Relaxed structures: Im-3m Nb(111) on P-3m1 La2O2Se(0001)

3 cells of Nb(111) on 4 of La2O2Se(0001), with [11-2] along [11-20]; the film is strained by +1.0% and +1.0% in the plane and −1.4% along its normal. The learned potential PET-MAD placed the film on the substrate, for up to three pairs of terminations. DFT then relaxed up to 6 Å on each side of the interface, with the rest of the substrate held and the rest of the film rigid, and the same atoms of each slab alone.

The strained slab of Im-3m Nb(111) alone (Nb39), relaxed in r2SCAN+rVV10:
39
Lattice="8.148 0 0 -4.074 7.0564 0 0 0 24" pbc="T T F"
Nb 1.353 2.35 6.737
Nb 5.427 4.702 6.737
Nb 1.353 7.054 6.737
Nb 4.072 2.35 7.41
Nb -0.002 4.702 7.41
Nb 4.072 7.055 7.41
Nb 6.785 2.345 8.192
Nb 2.711 4.697 8.192
Nb -1.363 7.049 8.192
Nb 1.346 2.333 9.25
Nb 5.42 4.685 9.25
Nb 1.346 7.037 9.25
Nb 4.066 2.339 10.15
Nb -0.008 4.691 10.15
Nb 4.066 7.043 10.15
Nb 6.783 2.34 11.075
Nb 2.709 4.692 11.075
Nb -1.365 7.045 11.075
Nb 5.435 0.006 11.998
Nb 1.361 2.358 11.998
Nb -2.712 4.71 11.998
Nb 0.001 0.006 12.934
Nb 4.075 2.358 12.934
Nb 0.001 4.71 12.934
Nb 2.715 0.006 13.877
Nb -1.359 2.358 13.877
Nb 2.715 4.71 13.877
Nb 5.433 0.007 14.78
Nb 1.359 2.36 14.78
Nb -2.715 4.712 14.78
Nb 0.002 0.009 15.831
Nb 4.076 2.361 15.831
Nb 0.002 4.713 15.831
Nb 2.716 0.007 16.623
Nb -1.358 2.359 16.623
Nb 2.716 4.711 16.623
Nb 5.43 0.011 17.305
Nb 1.356 2.363 17.305
Nb -2.718 4.715 17.305
